Relaxed structures: amorphous Si0.8Zn0.2O1.8 on GaN

The learned potential PET-MAD made the insulator by melting and quenching. DFT then relaxed each cell, the stacks only partly.

A periodic stack with two interfaces, and hydrogen caps where the channel is cut (Ga120H18N120O90Si36Zn9), relaxed in r2SCAN:
393
Lattice="9.5674 5.5237 0 -9.5674 5.5237 0 0 0 48.1673" pbc="T T T"
Ga 1.724 2.85 0.035
Ga -4.753 8.235 0.011
Ga -1.588 2.724 0.063
Ga -0.025 5.457 0.08
Ga -1.603 8.326 0.156
N 0.1 1.821 0.517
N -4.703 4.537 0.511
N 4.801 4.594 0.587
N -6.362 7.271 0.611
N 3.224 7.288 0.64
N 1.607 9.98 0.641
N -1.601 4.571 0.674
N 8.03 4.655 0.665
N -0.042 7.311 0.657
N 6.413 7.325 0.672
N -3.184 7.36 0.701
N 1.537 4.619 0.777
Ga -4.764 4.59 2.532
Ga 0.017 1.837 2.554
Ga -1.598 4.605 2.608
Ga 4.787 4.608 2.564
Ga 7.978 4.623 2.608
Ga -6.375 7.349 2.582
Ga -3.196 7.36 2.62
Ga 0.001 7.358 2.613
Ga 3.197 7.357 2.581
Ga 6.375 7.361 2.596
Ga 1.593 10.104 2.585
Ga 1.589 4.611 2.667
N 0 0 3.237
N -4.784 2.762 3.237
N -1.595 2.762 3.237
N 1.595 2.762 3.237
N 4.784 2.762 3.237
N -6.378 5.524 3.237
N -3.189 5.524 3.237
N 0 5.524 3.237
N 3.189 5.524 3.237
N 6.378 5.524 3.237
N -1.595 8.286 3.237
N 1.595 8.286 3.237
Ga 0 0 5.194
Ga -4.784 2.762 5.194
Ga -1.595 2.762 5.194
Ga 1.595 2.762 5.194
Ga 4.784 2.762 5.194
Ga -6.378 5.524 5.194
Ga -3.189 5.524 5.194
Ga 0 5.524 5.194
Ga 3.189 5.524 5.194
Ga 6.378 5.524 5.194
Ga -1.595 8.286 5.194
Ga 1.595 8.286 5.194
N -3.189 1.841 5.835
N 0 1.841 5.835
N 3.189 1.841 5.835
N -7.973 4.603 5.835
N -4.784 4.603 5.835
N -1.595 4.603 5.835
N 1.595 4.603 5.835
N 4.784 4.603 5.835
N 7.973 4.603 5.835
N -3.189 7.365 5.835
N 0 7.365 5.835
N 3.189 7.365 5.835
Ga -3.189 1.841 7.791
Ga 0 1.841 7.791
Ga 3.189 1.841 7.791
Ga -7.973 4.603 7.791
Ga -4.784 4.603 7.791
Ga -1.595 4.603 7.791
Ga 1.595 4.603 7.791
Ga 4.784 4.603 7.791
Ga 7.973 4.603 7.791
Ga -3.189 7.365 7.791
Ga 0 7.365 7.791
Ga 3.189 7.365 7.791
N 0 0 8.432
N -4.784 2.762 8.432
N -1.595 2.762 8.432
N 1.595 2.762 8.432
N 4.784 2.762 8.432
N -6.378 5.524 8.432
N -3.189 5.524 8.432
N 0 5.524 8.432
N 3.189 5.524 8.432
N 6.378 5.524 8.432
N -1.595 8.286 8.432
N 1.595 8.286 8.432
Ga 0 0 10.389
Ga -4.784 2.762 10.389
Ga -1.595 2.762 10.389
Ga 1.595 2.762 10.389
Ga 4.784 2.762 10.389
Ga -6.378 5.524 10.389
Ga -3.189 5.524 10.389
Ga 0 5.524 10.389
Ga 3.189 5.524 10.389
Ga 6.378 5.524 10.389
Ga -1.595 8.286 10.389
Ga 1.595 8.286 10.389
N -3.189 1.841 11.029
N 0 1.841 11.029
N 3.189 1.841 11.029
N -7.973 4.603 11.029
N -4.784 4.603 11.029
N -1.595 4.603 11.029
N 1.595 4.603 11.029
N 4.784 4.603 11.029
N 7.973 4.603 11.029
N -3.189 7.365 11.029
N 0 7.365 11.029
N 3.189 7.365 11.029
H -3.189 1.841 12.049
H 0 1.841 12.049
H 3.189 1.841 12.049
H -7.973 4.603 12.049
H -1.595 4.603 12.049
H 4.784 4.603 12.049
H -3.189 7.365 12.049
H 0 7.365 12.049
H 3.189 7.365 12.049
H -3.189 1.841 16.009
H 0 1.841 16.009
H 3.189 1.841 16.009
H -7.973 4.603 16.009
H -1.595 4.603 16.009
H 4.784 4.603 16.009
H -3.189 7.365 16.009
H 0 7.365 16.009
H 3.189 7.365 16.009
N -3.189 1.841 17.029
N 0 1.841 17.029
N 3.189 1.841 17.029
N -7.973 4.603 17.029
N -4.784 4.603 17.029
N -1.595 4.603 17.029
N 1.595 4.603 17.029
N 4.784 4.603 17.029
N 7.973 4.603 17.029
N -3.189 7.365 17.029
N 0 7.365 17.029
N 3.189 7.365 17.029
Ga 0 0 17.669
Ga -4.784 2.762 17.669
Ga -1.595 2.762 17.669
Ga 1.595 2.762 17.669
Ga 4.784 2.762 17.669
Ga -6.378 5.524 17.669
Ga -3.189 5.524 17.669
Ga 0 5.524 17.669
Ga 3.189 5.524 17.669
Ga 6.378 5.524 17.669
Ga -1.595 8.286 17.669
Ga 1.595 8.286 17.669
N 0 0 19.626
N -4.784 2.762 19.626
N -1.595 2.762 19.626
N 1.595 2.762 19.626
N 4.784 2.762 19.626
N -6.378 5.524 19.626
N -3.189 5.524 19.626
N 0 5.524 19.626
N 3.189 5.524 19.626
N 6.378 5.524 19.626
N -1.595 8.286 19.626
N 1.595 8.286 19.626
Ga -3.189 1.841 20.266
Ga 0 1.841 20.266
Ga 3.189 1.841 20.266
Ga -7.973 4.603 20.266
Ga -4.784 4.603 20.266
Ga -1.595 4.603 20.266
Ga 1.595 4.603 20.266
Ga 4.784 4.603 20.266
Ga 7.973 4.603 20.266
Ga -3.189 7.365 20.266
Ga 0 7.365 20.266
Ga 3.189 7.365 20.266
N -3.189 1.841 22.223
N 0 1.841 22.223
N 3.189 1.841 22.223
N -7.973 4.603 22.223
N -4.784 4.603 22.223
N -1.595 4.603 22.223
N 1.595 4.603 22.223
N 4.784 4.603 22.223
N 7.973 4.603 22.223
N -3.189 7.365 22.223
N 0 7.365 22.223
N 3.189 7.365 22.223
Ga 0 0 22.863
Ga -4.784 2.762 22.863
Ga -1.595 2.762 22.863
Ga 1.595 2.762 22.863
Ga 4.784 2.762 22.863
Ga -6.378 5.524 22.863
Ga -3.189 5.524 22.863
Ga 0 5.524 22.863
Ga 3.189 5.524 22.863
Ga 6.378 5.524 22.863
Ga -1.595 8.286 22.863
Ga 1.595 8.286 22.863
N 0 0 24.82
N -4.784 2.762 24.82
N -1.595 2.762 24.82
N 1.595 2.762 24.82
N 4.784 2.762 24.82
N -6.378 5.524 24.82
N -3.189 5.524 24.82
N 0 5.524 24.82
N 3.189 5.524 24.82
N 6.378 5.524 24.82
N -1.595 8.286 24.82
N 1.595 8.286 24.82
Ga 0.003 1.85 25.424
Ga -1.589 4.615 25.438
Ga 4.789 4.614 25.382
Ga 7.963 4.598 25.437
Ga -3.196 1.848 25.453
Ga -4.795 4.612 25.543
Ga 1.59 4.599 25.452
Ga -6.387 7.355 25.485
Ga -3.207 7.385 25.484
Ga -0.013 7.368 25.515
Ga 1.608 10.109 25.495
Ga 3.197 7.358 25.557
N 4.822 4.703 27.246
N -0.001 1.841 27.341
N -1.605 4.656 27.34
N 3.134 1.823 27.443
N -3.2 1.887 27.372
N 1.565 4.592 27.364
N 7.95 4.601 27.361
N -3.325 7.463 27.447
N -0.085 7.384 27.508
N 1.592 10.046 27.477
N -4.835 4.654 27.568
N 3.196 7.332 27.693
Ga -1.587 2.797 27.925
Ga 9.535 5.518 27.877
Ga 1.55 2.787 28.048
Ga 4.622 2.943 27.987
Ga -3.177 5.59 28.045
Ga 6.376 5.575 27.954
Ga 3.202 5.371 28.089
Ga -0.024 5.499 28.093
Ga -1.723 8.314 28.113
Ga -6.478 5.55 28.242
Ga 1.527 8.211 28.213
Ga -4.69 2.797 28.252
O 3.658 3.99 29.347
O -2.362 6.074 29.605
O -0.011 0.064 29.733
O -1.423 3.041 29.686
O 0.789 5.48 29.764
O 6.305 5.578 29.777
O 1.336 2.506 29.915
O -1.884 8.848 29.949
O -4.1 3.059 29.977
O -7.042 5.743 30.065
O 1.066 8.015 30.242
Si 1.139 0.986 30.479
Si -2.654 3.098 30.714
Zn -0.134 9.407 30.731
Si 6.827 4.473 30.785
Zn 2.92 3.259 30.886
Si 0.678 6.526 30.964
Si -2.282 5.974 31.209
O -0.812 6.611 31.611
O -2.372 1.844 31.709
O 5.663 3.87 31.689
O -2.475 4.43 31.651
O 8.035 4.946 31.886
O -3.419 6.825 31.944
O 0.394 1.134 31.963
O 3.674 2.304 32.229
O 1.698 6.13 32.165
Si -1.202 0.997 32.396
Si -4.337 8.031 32.485
Si 1.964 5.93 33.769
O -1.458 1.319 33.963
O 2.169 4.319 34.034
O -3.962 8.234 34.044
O 3.132 7.041 34.126
O -5.941 4.31 34.313
O 5.538 7.816 34.538
O 2.384 1.457 34.577
O 0.684 6.407 34.655
Si 3.991 8.272 34.807
Si -2.654 1.569 35.059
Si 2.227 3.043 35.142
Si -6.317 5.707 35.181
Si -4.53 7.972 35.526
O 6.678 5.587 35.612
O -4.898 6.384 35.688
O 3.689 3.287 35.818
O -2.142 2.53 36.25
O 1.083 3.15 36.244
Si 0.779 6.747 36.234
O -7.196 5.132 36.427
O 3.636 8.358 36.413
O 1.022 8.329 36.483
O -3.455 8.64 36.554
O 2.076 5.932 36.81
Si 6.214 4.72 36.889
O -0.586 6.271 36.934
Si 2.325 9.149 37.049
O 4.75 5.32 37.239
Si -2.178 2.92 37.809
Si 3.277 5.584 37.824
O -2.278 4.531 37.986
Zn 1.04 3.432 38.081
O 7.234 4.825 38.148
Si -1.338 5.831 38.298
O -3.457 2.196 38.537
O -0.856 2.31 38.543
O 2.252 9.235 38.638
O 2.794 4.335 38.737
O 3.542 6.833 38.843
O -1.986 6.993 39.128
O -0.092 5.149 39.191
Zn 8.363 6.111 39.272
Zn -2.449 8.791 39.344
Si 4.922 7.295 39.539
O -4.346 8.422 39.95
Zn 1.399 10.04 39.974
O 1.027 3.279 40.31
Zn 3.988 4.428 40.284
O 0.827 0.717 40.361
O -5.014 3.039 40.464
O 5.357 6.04 40.51
O -1.311 10.199 40.555
Si 0.076 4.542 40.675
O -4.596 5.641 40.665
Si -4.867 7.235 40.908
O 3.105 1.893 41.007
Si 1.51 1.948 41.095
O -1.286 4.004 41.364
Si -4.863 4.258 41.47
O 0.822 5.546 41.691
O 0.789 9.337 41.857
O -1.658 8.261 42.044
Si -0.876 9.682 42.03
O 3.412 5.056 42.136
O -6.277 4.368 42.293
Zn 5.115 6.152 42.391
O -4.253 7.56 42.373
O -3.664 3.867 42.501
O 1.092 2.276 42.628
Si 2.101 5.85 42.633
O 2.477 7.431 42.559
Si -2.143 4.378 42.691
O -2.195 5.954 42.829
Si 2.07 8.962 42.828
Si -2.742 7.442 42.881
O 8.472 4.949 43.387
O -1.394 3.861 44.019
O 5.828 6.736 43.954
Si 1.664 2.126 44.12
O 1.638 5.587 44.189
O 3.012 2.97 44.368
O -7.598 6.105 44.359
O -2.827 7.935 44.407
O 1.701 9.135 44.397
O -0.495 6.972 44.897
O 0.539 2.562 45.199
Zn 8.118 4.741 45.222
O 4.362 5.056 45.271
Si -0.728 3.538 45.434
Si -7.818 4.908 45.402
Si 0.787 6.161 45.431
Si 5.412 6.31 45.43
Si 3.765 3.614 45.642
Si -1.952 7.292 45.595
O 0.025 4.863 46.218
O 0.325 10.624 46.235
O 6.697 5.642 46.275
O -1.768 2.904 46.435
O -6.588 4.837 46.418
O -2.53 6.036 46.402
O 4.755 7.428 46.385
O -4.764 8.141 46.356
O -1.643 8.6 46.506
O 1.602 6.874 46.624
O 2.641 3.962 46.812
Ga -6.365 5.39 48.148
Ga 3.114 5.431 48.144
Ga 6.431 5.515 48.15
Ga -3.112 5.558 48.102
Ga 4.822 8.159 48.064
Ga 0.095 10.976 48.115
Ga 1.606 8.09 48.151

A periodic stack with two interfaces, and hydrogen caps where the channel is cut (Ga120H18N120O90Si36Zn9), relaxed in r2SCAN:
393
Lattice="9.5674 5.5237 0 -9.5674 5.5237 0 0 0 48.3871" pbc="T T T"
Ga -1.596 2.741 0.044
Ga 0.011 5.491 0.017
Ga -1.633 8.257 0.041
Ga 4.764 2.762 0.124
Ga -6.401 5.535 0.104
Ga -3.201 5.504 0.101
N 3.188 7.396 0.512
N 1.613 4.541 0.593
N -1.61 4.592 0.641
N 4.768 4.629 0.605
N -0.011 7.358 0.623
N -1.63 10.087 0.639
N -0.001 1.82 0.682
N 3.173 1.847 0.701
N -4.798 4.61 0.658
N -3.195 7.33 0.71
N 6.343 7.377 0.663
N 1.551 10.135 0.652
Ga 3.192 7.369 2.532
Ga 0.005 1.839 2.605
Ga 3.18 1.846 2.626
Ga -4.786 4.598 2.61
Ga -1.593 4.599 2.602
Ga 1.605 4.589 2.561
Ga 4.782 4.619 2.57
Ga 7.967 4.601 2.587
Ga -3.186 7.361 2.637
Ga -0.001 7.367 2.583
Ga 6.37 7.367 2.589
Ga 1.58 10.126 2.595
N 0 0 3.237
N -4.784 2.762 3.237
N -1.595 2.762 3.237
N 1.595 2.762 3.237
N 4.784 2.762 3.237
N -6.378 5.524 3.237
N -3.189 5.524 3.237
N 0 5.524 3.237
N 3.189 5.524 3.237
N 6.378 5.524 3.237
N -1.595 8.286 3.237
N 1.595 8.286 3.237
Ga 0 0 5.194
Ga -4.784 2.762 5.194
Ga -1.595 2.762 5.194
Ga 1.595 2.762 5.194
Ga 4.784 2.762 5.194
Ga -6.378 5.524 5.194
Ga -3.189 5.524 5.194
Ga 0 5.524 5.194
Ga 3.189 5.524 5.194
Ga 6.378 5.524 5.194
Ga -1.595 8.286 5.194
Ga 1.595 8.286 5.194
N -3.189 1.841 5.835
N 0 1.841 5.835
N 3.189 1.841 5.835
N -7.973 4.603 5.835
N -4.784 4.603 5.835
N -1.595 4.603 5.835
N 1.595 4.603 5.835
N 4.784 4.603 5.835
N 7.973 4.603 5.835
N -3.189 7.365 5.835
N 0 7.365 5.835
N 3.189 7.365 5.835
Ga -3.189 1.841 7.791
Ga 0 1.841 7.791
Ga 3.189 1.841 7.791
Ga -7.973 4.603 7.791
Ga -4.784 4.603 7.791
Ga -1.595 4.603 7.791
Ga 1.595 4.603 7.791
Ga 4.784 4.603 7.791
Ga 7.973 4.603 7.791
Ga -3.189 7.365 7.791
Ga 0 7.365 7.791
Ga 3.189 7.365 7.791
N 0 0 8.432
N -4.784 2.762 8.432
N -1.595 2.762 8.432
N 1.595 2.762 8.432
N 4.784 2.762 8.432
N -6.378 5.524 8.432
N -3.189 5.524 8.432
N 0 5.524 8.432
N 3.189 5.524 8.432
N 6.378 5.524 8.432
N -1.595 8.286 8.432
N 1.595 8.286 8.432
Ga 0 0 10.389
Ga -4.784 2.762 10.389
Ga -1.595 2.762 10.389
Ga 1.595 2.762 10.389
Ga 4.784 2.762 10.389
Ga -6.378 5.524 10.389
Ga -3.189 5.524 10.389
Ga 0 5.524 10.389
Ga 3.189 5.524 10.389
Ga 6.378 5.524 10.389
Ga -1.595 8.286 10.389
Ga 1.595 8.286 10.389
N -3.189 1.841 11.029
N 0 1.841 11.029
N 3.189 1.841 11.029
N -7.973 4.603 11.029
N -4.784 4.603 11.029
N -1.595 4.603 11.029
N 1.595 4.603 11.029
N 4.784 4.603 11.029
N 7.973 4.603 11.029
N -3.189 7.365 11.029
N 0 7.365 11.029
N 3.189 7.365 11.029
H -3.189 1.841 12.049
H 0 1.841 12.049
H 3.189 1.841 12.049
H -7.973 4.603 12.049
H -1.595 4.603 12.049
H 4.784 4.603 12.049
H -3.189 7.365 12.049
H 0 7.365 12.049
H 3.189 7.365 12.049
H -3.189 1.841 16.009
H 0 1.841 16.009
H 3.189 1.841 16.009
H -7.973 4.603 16.009
H -1.595 4.603 16.009
H 4.784 4.603 16.009
H -3.189 7.365 16.009
H 0 7.365 16.009
H 3.189 7.365 16.009
N -3.189 1.841 17.029
N 0 1.841 17.029
N 3.189 1.841 17.029
N -7.973 4.603 17.029
N -4.784 4.603 17.029
N -1.595 4.603 17.029
N 1.595 4.603 17.029
N 4.784 4.603 17.029
N 7.973 4.603 17.029
N -3.189 7.365 17.029
N 0 7.365 17.029
N 3.189 7.365 17.029
Ga 0 0 17.669
Ga -4.784 2.762 17.669
Ga -1.595 2.762 17.669
Ga 1.595 2.762 17.669
Ga 4.784 2.762 17.669
Ga -6.378 5.524 17.669
Ga -3.189 5.524 17.669
Ga 0 5.524 17.669
Ga 3.189 5.524 17.669
Ga 6.378 5.524 17.669
Ga -1.595 8.286 17.669
Ga 1.595 8.286 17.669
N 0 0 19.626
N -4.784 2.762 19.626
N -1.595 2.762 19.626
N 1.595 2.762 19.626
N 4.784 2.762 19.626
N -6.378 5.524 19.626
N -3.189 5.524 19.626
N 0 5.524 19.626
N 3.189 5.524 19.626
N 6.378 5.524 19.626
N -1.595 8.286 19.626
N 1.595 8.286 19.626
Ga -3.189 1.841 20.266
Ga 0 1.841 20.266
Ga 3.189 1.841 20.266
Ga -7.973 4.603 20.266
Ga -4.784 4.603 20.266
Ga -1.595 4.603 20.266
Ga 1.595 4.603 20.266
Ga 4.784 4.603 20.266
Ga 7.973 4.603 20.266
Ga -3.189 7.365 20.266
Ga 0 7.365 20.266
Ga 3.189 7.365 20.266
N -3.189 1.841 22.223
N 0 1.841 22.223
N 3.189 1.841 22.223
N -7.973 4.603 22.223
N -4.784 4.603 22.223
N -1.595 4.603 22.223
N 1.595 4.603 22.223
N 4.784 4.603 22.223
N 7.973 4.603 22.223
N -3.189 7.365 22.223
N 0 7.365 22.223
N 3.189 7.365 22.223
Ga 0 0 22.863
Ga -4.784 2.762 22.863
Ga -1.595 2.762 22.863
Ga 1.595 2.762 22.863
Ga 4.784 2.762 22.863
Ga -6.378 5.524 22.863
Ga -3.189 5.524 22.863
Ga 0 5.524 22.863
Ga 3.189 5.524 22.863
Ga 6.378 5.524 22.863
Ga -1.595 8.286 22.863
Ga 1.595 8.286 22.863
N 0 0 24.82
N -4.784 2.762 24.82
N -1.595 2.762 24.82
N 1.595 2.762 24.82
N 4.784 2.762 24.82
N -6.378 5.524 24.82
N -3.189 5.524 24.82
N 0 5.524 24.82
N 3.189 5.524 24.82
N 6.378 5.524 24.82
N -1.595 8.286 24.82
N 1.595 8.286 24.82
Ga -0.015 1.844 25.419
Ga 7.98 4.622 25.424
Ga 0.013 7.375 25.425
Ga 1.605 10.092 25.435
Ga -3.201 1.877 25.515
Ga -4.788 4.606 25.499
Ga -1.572 4.606 25.531
Ga 1.612 4.615 25.485
Ga 4.775 4.611 25.46
Ga -6.359 7.362 25.467
Ga -3.202 7.354 25.468
Ga 3.179 7.361 25.513
N -0.012 1.839 27.348
N 4.81 4.64 27.346
N -0.055 7.428 27.329
N 1.629 9.987 27.326
N 8.039 4.678 27.398
N 3.15 7.342 27.436
N -3.225 1.977 27.51
N -1.492 4.63 27.515
N 1.655 4.577 27.481
N -4.807 4.673 27.463
N -6.333 7.376 27.472
N -3.191 7.362 27.461
Ga 1.585 2.718 27.85
Ga -1.608 8.349 27.775
Ga -9.411 5.523 27.929
Ga -6.497 5.506 28.03
Ga 6.396 5.604 27.961
Ga 4.827 2.851 28.116
Ga -3.152 5.502 28.13
Ga 0.124 5.642 28.102
Ga 4.634 8.364 28.135
Ga -1.556 2.778 28.191
Ga 3.239 5.56 28.217
Ga 1.538 8.173 28.29
O -8.043 6.07 29.352
O 1.134 6.532 29.427
O 6.553 5.446 29.73
O 3.579 8.834 29.676
O -0.999 2.5 29.9
O 5.1 3.188 29.879
O -3.128 5.06 29.875
O 3.885 5.548 29.926
O 0.583 9.205 29.925
Si 5.237 4.749 30.372
Si -8.509 5.116 30.623
Zn 0.206 7.382 30.875
O -1.502 6.733 31.173
O -0.235 0.315 31.291
Si -2.718 5.706 31.306
Si 3.367 9.024 31.269
Si -0.923 1.843 31.37
O -7.122 4.864 31.467
O 5.587 4.901 31.95
O -4.149 6.304 31.87
O 2.258 7.942 31.946
O -2.402 1.942 32.101
O -4.805 3.344 32.077
O 0.2 2.64 32.246
O -2.448 4.501 32.399
Si -3.292 3.159 32.736
O 4.071 2.996 32.841
Si -4.544 7.198 33.123
Si 5.377 3.946 33.198
O -3.244 8.164 33.511
Si 2.364 7.646 33.55
O 3.769 6.871 33.726
Si 0.468 2.646 33.845
O 1.123 6.725 34.016
O 1.909 2.027 34.258
O 0.474 4.211 34.325
O -5.253 6.409 34.344
O -3.496 2.989 34.37
O 2.379 9.012 34.419
O 5.297 4.835 34.53
O -0.725 1.849 34.561
Si 4.161 5.872 34.944
Si 1.205 5.444 35.031
Si -6.514 6.979 35.225
O 2.784 5.125 35.279
Si -4.119 2.757 35.848
Si -6.843 4.084 35.891
O -7.111 5.664 35.979
O 4.813 6.806 36.09
Zn -0.934 2.517 36.214
O -5.27 3.823 36.208
O 3.581 2.556 36.3
O 0.592 5.77 36.492
O -2.916 2.857 36.994
O 1.762 8.88 36.992
O 0.121 3.329 37.405
Si 0.827 4.714 37.731
Si 3.278 3.103 37.81
O 2.44 4.479 37.876
O -0.384 10.262 37.854
Si 0.987 9.49 38.265
O 2.356 1.949 38.455
Si -2.629 2.627 38.627
O -1.84 1.211 38.667
O 4.593 3.272 38.712
O -7.616 4.99 39.032
Si 8.128 5.205 39.009
O 6.931 4.152 39.069
O 0.269 5.31 39.141
O -1.939 3.965 39.165
Si -6.951 6.34 39.529
O 0.603 8.462 39.49
O -3.904 2.49 39.605
O -5.406 5.97 39.723
Si 5.688 3.49 39.898
Si -0.649 4.357 40.092
O 0.049 2.893 40.311
O -3.45 7.481 40.427
O -0.657 10.581 40.462
Si -4.329 6.196 40.889
Si 0.128 9.203 40.862
O 2.061 1.358 40.96
Si -3.979 3.05 41.139
O 5.258 4.444 41.093
O -3.817 4.672 41.219
Si 1.106 2.593 41.48
O -0.969 5.003 41.512
O 1.898 4.018 41.702
O 4.238 7.855 41.654
O -0.815 8.219 41.752
O 1.362 9.631 41.869
O -2.758 2.442 42.117
Zn 4.722 5.795 42.223
O -5.049 6.634 42.282
O 1.173 6.662 42.509
Zn 2.655 8.271 42.521
O 0.483 1.981 42.825
Zn -8.561 5.743 42.809
Si 1.763 5.108 42.891
Si -0.236 7.403 43.009
Zn -1.142 4.56 43.343
O 3.225 5.455 43.434
Si -2.86 2.082 43.717
O -1.18 6.462 43.898
Si -5.009 6.559 43.86
O 5.334 6.835 43.937
O 0.773 4.524 44.025
O 0.194 8.518 44.191
O -1.678 1.207 44.41
O -2.754 3.628 44.439
O -4.868 5.027 44.414
O -6.407 7.137 44.447
O -3.713 7.356 44.445
O 2.772 8.342 44.473
O -8.072 5.231 44.764
Zn 3.771 6.575 45.041
Si 1.478 9.093 45.074
Si -3.895 4.294 45.481
Si -7.304 6.511 45.658
Zn -0.411 6.969 45.688
Zn 1.523 4.339 45.785
Si -1.633 1.016 46.05
Si -3.397 7.315 46.021
O 1.652 2.335 46.435
O 3.037 5.468 46.426
O -3.302 5.609 46.43
O -4.51 3.21 46.478
O 1.118 8.531 46.55
O -1.553 2.532 46.642
O 0.089 5.418 46.603
O 9.229 5.695 46.572
O 6.582 5.776 46.558
O -1.954 7.868 46.553
O -6.512 5.585 46.688
O -4.631 8.002 46.733
Ga -4.746 2.806 48.306
Ga 3.173 5.521 48.251
Ga 1.58 2.666 48.366
Ga 6.365 5.538 48.351
Ga 9.516 5.513 48.374
Ga 1.556 8.322 48.35
